Relaxed structures from a DFT study of Y on Ge's site in Ge (Fd-3m)

They can include metastable forms and reference structures, such as a clean host or a free molecule. Learned potentials proposed many of the starting structures, and made any amorphous part.

A periodic cell (Ge255Y, charge -1), relaxed in r2SCAN:
256
Lattice="-11.352 11.352 11.352 11.352 -11.352 11.352 11.352 11.352 -11.352" pbc="T T T"
Ge 8.511 8.522 -8.504
Ge 7.097 7.092 -7.09
Ge 12.775 7.11 -7.067
Ge 9.931 9.94 -7.088
Ge 7.103 12.778 -7.097
Ge 14.196 5.677 -5.67
Ge 5.677 8.512 -5.674
Ge 11.349 8.523 -5.664
Ge 8.514 11.357 -5.671
Ge 5.688 14.193 -5.685
Ge 7.099 4.257 -4.257
Ge 4.26 7.09 -4.254
Ge 9.933 7.091 -4.257
Ge 7.1 9.929 -4.254
Ge 4.284 12.766 -4.272
Ge 12.764 9.935 -4.248
Ge 2.834 2.838 -2.831
Ge 5.68 5.673 -2.837
Ge 11.353 5.672 -2.84
Ge 2.844 8.508 -2.839
Ge 8.517 8.51 -2.837
Ge 14.185 8.509 -2.837
Ge 5.681 11.346 -2.839
Ge 2.858 14.132 -2.832
Ge 8.512 14.189 -2.834
Ge 5.671 17.02 -2.83
Ge 1.416 1.417 -1.417
Ge 7.099 1.422 -1.418
Ge 12.762 1.428 -1.42
Ge 4.257 4.258 -1.416
Ge 9.928 4.261 -1.419
Ge 15.609 4.255 -1.42
Ge 1.419 7.098 -1.415
Ge 7.091 7.099 -1.417
Ge 12.767 7.09 -1.418
Ge 4.246 9.943 -1.417
Ge 9.931 9.933 -1.416
Ge 7.091 12.77 -1.415
Ge 4.242 15.607 -1.417
Ge 1.471 18.456 -1.382
Ge 2.837 -0.002 0.001
Ge 8.521 0.004 0
Ge 14.175 0.014 0.002
Ge 19.864 -0.001 0.002
Ge 5.676 2.838 0.001
Ge 11.346 2.844 0.001
Ge 17.028 2.837 0
Ge 2.838 5.679 0.002
Ge 8.51 5.679 0.001
Ge 14.186 5.669 0
Ge -0.001 8.522 0
Ge 5.668 8.521 -0.004
Ge 11.351 8.513 0.001
Ge 2.813 11.376 -0.026
Ge 8.511 11.351 0.002
Ge 5.668 14.19 0
Ge 0.001 19.865 0.002
Ge 2.858 17.022 0.059
Ge 1.422 -1.424 1.423
Ge 12.769 -1.419 1.421
Ge 18.441 -1.41 1.427
Ge -1.417 1.417 1.417
Ge 4.257 1.417 1.418
Ge 9.935 1.421 1.421
Ge 15.608 1.42 1.421
Ge 1.41 4.258 1.41
Ge 7.094 4.258 1.421
Ge 12.768 4.255 1.421
Ge -1.416 7.098 1.42
Ge 4.256 7.102 1.421
Ge 9.932 7.096 1.421
Ge 15.606 7.086 1.413
Ge 7.088 9.934 1.421
Ge 1.413 9.953 1.414
Ge 4.236 12.776 1.414
Ge 1.366 15.567 1.367
Ge 7.091 15.605 1.42
Ge -1.382 18.456 1.472
Ge 2.843 -2.842 2.844
Ge 14.183 -2.84 2.846
Ge 0 -0.002 2.838
Ge 5.677 -0.007 2.832
Ge 11.352 0 2.84
Ge 17.029 0.007 2.846
Ge -2.831 2.838 2.834
Ge 2.823 2.836 2.824
Ge 8.512 2.836 2.84
Ge 14.189 2.838 2.84
Ge 0.002 5.679 2.839
Ge 5.675 5.679 2.84
Ge 11.353 5.677 2.84
Ge -2.839 8.508 2.844
Ge 2.832 8.526 2.833
Ge 8.511 8.515 2.84
Ge -0.026 11.376 2.814
Ge 5.664 11.358 2.833
Ge 2.813 14.216 2.814
Ge 8.511 14.188 2.839
Ge -2.833 14.132 2.859
Ge 0.058 17.022 2.859
Ge 7.089 1.411 4.248
Ge 4.235 4.257 4.236
Ge 12.779 7.101 4.248
Ge -1.417 9.943 4.247
Ge 9.932 9.954 4.236
Ge 1.413 12.776 4.237
Ge -1.417 15.607 4.242
Ge 4.246 15.607 4.247
Ge 7.1 -4.259 4.261
Ge 4.258 -1.419 4.258
Ge 9.931 -1.426 4.251
Ge 15.61 -1.42 4.257
Ge 1.417 1.417 4.257
Ge 12.774 1.416 4.262
Ge -1.417 4.258 4.258
Ge 9.933 4.257 4.256
Ge 15.616 4.258 4.251
Ge -4.255 7.09 4.261
Ge 1.421 7.102 4.257
Ge 7.103 7.087 4.268
Ge 4.258 9.932 4.258
Ge -4.273 12.766 4.284
Ge 7.088 12.769 4.257
Ge 5.637 2.821 5.637
Ge 11.369 8.553 5.637
Ge 8.517 -5.676 5.681
Ge 14.185 -5.676 5.681
Ge 11.349 -2.85 5.667
Ge 5.677 -2.839 5.678
Ge 2.831 -0.007 5.678
Ge 8.511 -0.009 5.668
Ge 14.195 -0.006 5.68
Ge 0 2.838 5.677
Ge 11.353 2.837 5.677
Ge -2.838 5.673 5.681
Ge 2.839 5.679 5.675
Ge 8.525 5.665 5.696
Ge 14.199 5.679 5.668
Ge -5.675 8.512 5.678
Ge -0.005 8.521 5.669
Ge 5.679 8.511 5.679
Ge -2.839 11.346 5.682
Ge 2.832 11.358 5.664
Ge 8.511 11.35 5.675
Ge -5.686 14.193 5.688
Ge -0.001 14.19 5.668
Ge 5.668 14.194 5.669
Ge -2.83 17.02 5.672
Ge 12.767 -7.096 7.1
Ge 4.26 -4.259 7.1
Ge 9.933 -4.256 7.099
Ge 7.097 -1.424 7.098
Ge 12.775 -1.446 7.08
Ge -1.419 1.422 7.1
Ge 4.248 1.411 7.089
Ge 9.97 1.366 7.086
Ge 7.073 4.199 7.073
Ge 12.823 4.22 7.086
Ge -4.258 4.257 7.099
Ge 1.42 4.258 7.094
Ge -7.09 7.092 7.098
Ge -1.417 7.099 7.091
Ge 4.267 7.087 7.104
Ge 9.99 7.117 7.073
Ge -4.255 9.929 7.1
Ge 1.421 9.934 7.089
Ge 7.103 9.922 7.104
Ge -7.098 12.778 7.104
Ge -1.416 12.77 7.092
Ge 4.256 12.769 7.088
Ge 9.932 12.769 7.094
Ge 1.419 15.605 7.092
Ge 7.091 15.607 7.091
Ge 5.68 -5.676 8.517
Ge 11.353 -5.674 8.518
Ge 8.522 -2.833 8.522
Ge -0.001 0.004 8.521
Ge 5.667 -0.009 8.511
Ge 11.41 -0.021 8.52
Ge 8.506 2.741 8.507
Ge 2.839 2.836 8.513
Ge 0 5.679 8.511
Ge 5.695 5.665 8.526
Ge 11.449 5.684 8.507
Ge -8.505 8.522 8.511
Ge -2.838 8.51 8.517
Ge 2.839 8.515 8.512
Ge 8.525 8.495 8.526
Ge -5.671 11.357 8.515
Ge 0.002 11.351 8.512
Ge 5.675 11.35 8.512
Ge -2.835 14.189 8.512
Ge 2.838 14.188 8.512
Ge 8.51 14.189 8.511
Ge 9.085 5.105 9.085
Ge 9.928 -7.095 9.929
Ge 7.099 -4.256 9.933
Ge 4.25 -1.426 9.932
Ge 9.935 -1.404 9.935
Ge 1.42 1.421 9.935
Ge -1.42 4.261 9.929
Ge 4.256 4.257 9.934
Ge -4.258 7.091 9.933
Ge 1.42 7.096 9.932
Ge -7.088 9.94 9.932
Ge -1.417 9.933 9.932
Ge 9.933 9.934 9.934
Ge 4.235 9.954 9.933
Ge 7.094 12.769 9.932
Ge 7.085 1.366 9.97
Ge 12.718 1.471 9.975
Ge 7.073 7.117 9.991
Y 10.809 3.381 10.809
Ge 11.345 -8.514 11.346
Ge 5.666 -2.85 11.35
Ge 0 2.844 11.346
Ge -5.664 8.523 11.349
Ge 8.517 -5.674 11.353
Ge 2.84 0 11.353
Ge 8.519 -0.021 11.411
Ge 5.676 2.837 11.354
Ge -2.84 5.672 11.353
Ge 2.839 5.677 11.354
Ge 8.506 5.684 11.45
Ge 0 8.513 11.352
Ge 5.637 8.553 11.37
Ge 9.974 1.472 12.719
Ge 7.1 -7.096 12.768
Ge 1.42 -1.419 12.77
Ge 7.079 -1.446 12.776
Ge -1.42 1.428 12.762
Ge 4.261 1.416 12.775
Ge 7.085 4.22 12.824
Ge 1.42 4.255 12.769
Ge -7.068 7.11 12.776
Ge -1.419 7.09 12.768
Ge 4.248 7.101 12.779
Ge -4.249 9.935 12.765
Ge 5.681 -5.676 14.185
Ge 2.845 -2.84 14.184
Ge 0.001 0.014 14.176
Ge 5.68 -0.006 14.196
Ge 2.84 2.838 14.19
Ge -5.671 5.677 14.196
Ge -0.001 5.669 14.186
Ge 5.667 5.679 14.2
Ge -2.838 8.509 14.185
Ge 4.257 -1.42 15.61
Ge 1.42 1.42 15.609
Ge -1.421 4.255 15.609
Ge 4.25 4.258 15.616
Ge 1.412 7.086 15.607
Ge 2.845 0.007 17.03
Ge 0 2.837 17.029
Ge 1.427 -1.41 18.441
Ge 0.001 -0.001 19.865
